Relaxed structures from a DFT study of thiophene adsorbed on bare TiN(100)

They can include metastable forms and reference structures, such as a clean host or a free molecule. Learned potentials proposed many of the starting structures, and made any amorphous part.

A slab (C4H4N52STi52), relaxed in r2SCAN+rVV10 with the first 52 atoms held:
113
Lattice="10.77 0 0 0 10.77 0 0 0 27" pbc="T T F"
N 0 0 5
Ti 2.071 0.414 5
N 4.142 0.828 5
Ti 6.213 1.243 5
N 8.285 1.657 5
Ti 10.356 2.071 5
N 1.657 2.485 5
Ti 3.728 2.9 5
N 5.799 3.314 5
Ti 7.87 3.728 5
N 9.941 4.142 5
Ti 1.243 4.557 5
N 3.314 4.971 5
Ti 5.385 5.385 5
N 7.456 5.799 5
Ti 9.527 6.213 5
N 0.828 6.628 5
Ti 2.9 7.042 5
N 4.971 7.456 5
Ti 7.042 7.87 5
N 9.113 8.285 5
Ti 0.414 8.699 5
N 2.485 9.113 5
Ti 4.557 9.527 5
N 6.628 9.941 5
Ti 8.699 10.356 5
Ti 0 0 7.112
N 2.071 0.414 7.112
Ti 4.142 0.828 7.112
N 6.213 1.243 7.112
Ti 8.285 1.657 7.112
N 10.356 2.071 7.112
Ti 1.657 2.485 7.112
N 3.728 2.9 7.112
Ti 5.799 3.314 7.112
N 7.87 3.728 7.112
Ti 9.941 4.142 7.112
N 1.243 4.557 7.112
Ti 3.314 4.971 7.112
N 5.385 5.385 7.112
Ti 7.456 5.799 7.112
N 9.527 6.213 7.112
Ti 0.828 6.628 7.112
N 2.9 7.042 7.112
Ti 4.971 7.456 7.112
N 7.042 7.87 7.112
Ti 9.113 8.285 7.112
N 0.414 8.699 7.112
Ti 2.485 9.113 7.112
N 4.557 9.527 7.112
Ti 6.628 9.941 7.112
N 8.699 10.356 7.112
N 0 0.001 9.24
Ti 2.07 0.412 9.22
N 4.142 0.829 9.239
Ti 6.214 1.245 9.221
N 8.285 1.659 9.241
Ti 10.353 2.08 9.226
N 1.655 2.486 9.241
Ti 3.726 2.901 9.22
N 5.801 3.316 9.24
Ti 7.879 3.733 9.233
N 9.942 4.14 9.235
Ti 1.232 4.559 9.234
N 3.312 4.971 9.241
Ti 5.389 5.387 9.223
N 7.456 5.799 9.239
Ti 9.53 6.208 9.214
N 0.83 6.626 9.24
Ti 2.896 7.041 9.226
N 4.97 7.455 9.241
Ti 7.043 7.869 9.226
N 9.113 8.286 9.237
Ti 0.415 8.693 9.226
N 2.485 9.112 9.24
Ti 4.557 9.526 9.221
N 6.628 9.942 9.239
Ti 8.699 10.357 9.22
Ti -0.001 0 11.229
Ti 4.142 0.829 11.229
Ti 8.287 1.656 11.232
Ti 1.656 2.482 11.23
Ti 5.798 3.316 11.229
Ti 3.315 4.971 11.228
Ti 7.465 5.806 11.239
Ti 0.814 6.631 11.248
Ti 4.971 7.454 11.232
Ti 9.112 8.285 11.228
Ti 2.486 9.111 11.231
Ti 6.629 9.943 11.23
Ti 9.941 4.152 11.266
N 9.525 6.221 11.311
N 2.072 0.414 11.384
N 6.213 1.243 11.384
N 10.358 2.062 11.379
N 3.729 2.899 11.385
N 7.864 3.726 11.381
N 1.251 4.554 11.373
N 5.383 5.385 11.39
N 2.902 7.043 11.393
N 7.042 7.874 11.386
N 0.413 8.703 11.384
N 4.556 9.528 11.384
N 8.697 10.359 11.386
S 9.942 4.529 14.075
H 1.26 5.811 14.143
C 8.516 5.483 14.25
C 0.187 5.923 14.177
H 7.548 5.003 14.258
C 8.819 6.809 14.396
C 10.217 7.061 14.356
H 10.659 8.044 14.449
H 8.069 7.58 14.519

A slab (C4H4N52STi52), relaxed in rev-vdW-DF2 with the first 52 atoms held:
113
Lattice="10.7851 0 0 0 10.7851 0 0 0 27.0378" pbc="T T F"
N 0 0 5.007
Ti 2.074 0.415 5.007
N 4.148 0.829 5.007
Ti 6.222 1.245 5.007
N 8.297 1.659 5.007
Ti 10.37 2.074 5.007
N 1.659 2.489 5.007
Ti 3.733 2.904 5.007
N 5.807 3.319 5.007
Ti 7.881 3.733 5.007
N 9.955 4.148 5.007
Ti 1.245 4.563 5.007
N 3.319 4.978 5.007
Ti 5.393 5.393 5.007
N 7.466 5.807 5.007
Ti 9.54 6.222 5.007
N 0.829 6.637 5.007
Ti 2.904 7.052 5.007
N 4.978 7.466 5.007
Ti 7.052 7.881 5.007
N 9.126 8.297 5.007
Ti 0.415 8.711 5.007
N 2.489 9.126 5.007
Ti 4.563 9.54 5.007
N 6.637 9.955 5.007
Ti 8.711 10.37 5.007
Ti 0 0 7.122
N 2.074 0.415 7.122
Ti 4.148 0.829 7.122
N 6.222 1.245 7.122
Ti 8.297 1.659 7.122
N 10.37 2.074 7.122
Ti 1.659 2.489 7.122
N 3.733 2.904 7.122
Ti 5.807 3.319 7.122
N 7.881 3.733 7.122
Ti 9.955 4.148 7.122
N 1.245 4.563 7.122
Ti 3.319 4.978 7.122
N 5.393 5.393 7.122
Ti 7.466 5.807 7.122
N 9.54 6.222 7.122
Ti 0.829 6.637 7.122
N 2.904 7.052 7.122
Ti 4.978 7.466 7.122
N 7.052 7.881 7.122
Ti 9.126 8.297 7.122
N 0.415 8.711 7.122
Ti 2.489 9.126 7.122
N 4.563 9.54 7.122
Ti 6.637 9.955 7.122
N 8.711 10.37 7.122
Ti 2.075 0.416 9.231
Ti 6.217 1.263 9.232
Ti 10.366 2.074 9.23
Ti 3.754 2.924 9.243
Ti 7.851 3.74 9.244
Ti 1.258 4.566 9.23
Ti 5.387 5.391 9.22
Ti 9.532 6.219 9.231
Ti 2.932 7.043 9.243
Ti 7.029 7.862 9.245
Ti 0.419 8.711 9.23
Ti 4.567 9.522 9.233
Ti 8.71 10.368 9.23
N 0 0 9.251
N 4.149 0.831 9.257
N 8.291 1.662 9.255
N 1.664 2.492 9.255
N 5.805 3.321 9.262
N 9.951 4.148 9.252
N 3.321 4.978 9.252
N 7.464 5.807 9.258
N 0.834 6.637 9.255
N 4.977 7.463 9.262
N 9.12 8.292 9.253
N 2.493 9.123 9.256
N 6.635 9.955 9.257
Ti -0.001 0 11.244
Ti 4.148 0.834 11.247
Ti 8.292 1.661 11.247
Ti 1.657 2.487 11.243
Ti 9.962 4.15 11.239
N 5.407 5.396 11.207
Ti 0.824 6.637 11.243
Ti 9.129 8.296 11.24
Ti 2.492 9.124 11.248
Ti 6.636 9.951 11.246
Ti 3.304 4.976 11.331
Ti 7.464 5.806 11.317
N 2.072 0.415 11.394
N 6.221 1.247 11.404
N 10.368 2.072 11.394
N 3.723 2.89 11.379
Ti 5.801 3.323 11.434
N 7.897 3.72 11.367
N 1.241 4.562 11.395
N 9.54 6.223 11.399
N 2.889 7.06 11.377
Ti 4.978 7.461 11.434
N 7.061 7.901 11.369
N 0.415 8.713 11.394
N 4.562 9.538 11.404
N 8.712 10.37 11.394
C 5.651 4.055 13.592
C 5.114 6.729 13.592
C 6.777 4.976 13.846
S 4.162 5.146 13.757
C 6.508 6.315 13.847
H 7.772 4.577 14.064
H 7.271 7.066 14.065
H 5.583 3.23 14.32
H 4.732 7.464 14.319

A slab (C4H4N52STi52), relaxed in vdW-DF2 with the first 52 atoms held:
113
Lattice="11.0371 0 0 0 11.0371 0 0 0 27.6696" pbc="T T F"
N 0 0 5.124
Ti 2.122 0.424 5.124
N 4.245 0.849 5.124
Ti 6.367 1.274 5.124
N 8.491 1.698 5.124
Ti 10.613 2.122 5.124
N 1.698 2.547 5.124
Ti 3.821 2.972 5.124
N 5.943 3.396 5.124
Ti 8.065 3.821 5.124
N 10.188 4.245 5.124
Ti 1.274 4.67 5.124
N 3.396 5.094 5.124
Ti 5.519 5.519 5.124
N 7.641 5.943 5.124
Ti 9.763 6.367 5.124
N 0.849 6.792 5.124
Ti 2.972 7.217 5.124
N 5.094 7.641 5.124
Ti 7.217 8.065 5.124
N 9.339 8.491 5.124
Ti 0.424 8.915 5.124
N 2.547 9.339 5.124
Ti 4.67 9.763 5.124
N 6.792 10.188 5.124
Ti 8.915 10.613 5.124
Ti 0 0 7.288
N 2.122 0.424 7.288
Ti 4.245 0.849 7.288
N 6.367 1.274 7.288
Ti 8.491 1.698 7.288
N 10.613 2.122 7.288
Ti 1.698 2.547 7.288
N 3.821 2.972 7.288
Ti 5.943 3.396 7.288
N 8.065 3.821 7.288
Ti 10.188 4.245 7.288
N 1.274 4.67 7.288
Ti 3.396 5.094 7.288
N 5.519 5.519 7.288
Ti 7.641 5.943 7.288
N 9.763 6.367 7.288
Ti 0.849 6.792 7.288
N 2.972 7.217 7.288
Ti 5.094 7.641 7.288
N 7.217 8.065 7.288
Ti 9.339 8.491 7.288
N 0.424 8.915 7.288
Ti 2.547 9.339 7.288
N 4.67 9.763 7.288
Ti 6.792 10.188 7.288
N 8.915 10.613 7.288
Ti 2.124 0.427 9.448
Ti 10.605 2.121 9.447
Ti 1.292 4.674 9.445
Ti 9.754 6.365 9.447
Ti 0.432 8.917 9.447
Ti 8.912 10.61 9.449
N 0 0 9.477
N 4.247 0.85 9.487
Ti 6.361 1.299 9.452
N 8.484 1.701 9.484
N 1.704 2.551 9.482
Ti 3.852 3 9.466
N 5.94 3.398 9.479
Ti 8.022 3.825 9.467
N 10.184 4.245 9.48
N 3.398 5.095 9.476
Ti 5.512 5.517 9.456
N 7.641 5.942 9.478
N 0.854 6.792 9.482
Ti 3.013 7.205 9.466
N 5.095 7.639 9.479
Ti 7.182 8.043 9.467
N 9.333 8.486 9.48
N 2.553 9.336 9.483
Ti 4.675 9.737 9.452
N 6.789 10.188 9.487
Ti -0.001 0 11.513
Ti 4.247 0.856 11.516
Ti 8.483 1.703 11.518
Ti 1.695 2.54 11.511
Ti 10.202 4.247 11.506
N 5.539 5.523 11.459
Ti 0.838 6.795 11.51
Ti 9.343 8.493 11.507
Ti 2.553 9.337 11.518
Ti 6.79 10.179 11.517
N 2.12 0.424 11.648
N 10.611 2.12 11.647
N 3.812 2.955 11.636
N 8.08 3.809 11.628
Ti 3.365 5.091 11.611
Ti 7.654 5.943 11.571
N 2.958 7.226 11.633
N 7.225 8.084 11.632
N 0.424 8.917 11.648
N 8.915 10.613 11.648
N 6.364 1.282 11.667
N 1.272 4.668 11.653
N 9.764 6.369 11.655
N 4.67 9.754 11.667
Ti 5.932 3.403 11.753
Ti 5.096 7.632 11.752
C 5.753 4.156 13.942
C 5.22 6.868 13.941
S 4.222 5.263 14.102
C 6.869 5.088 14.245
C 6.606 6.427 14.244
H 7.851 4.69 14.478
H 7.363 7.167 14.478
H 5.663 3.334 14.657
H 4.827 7.594 14.657
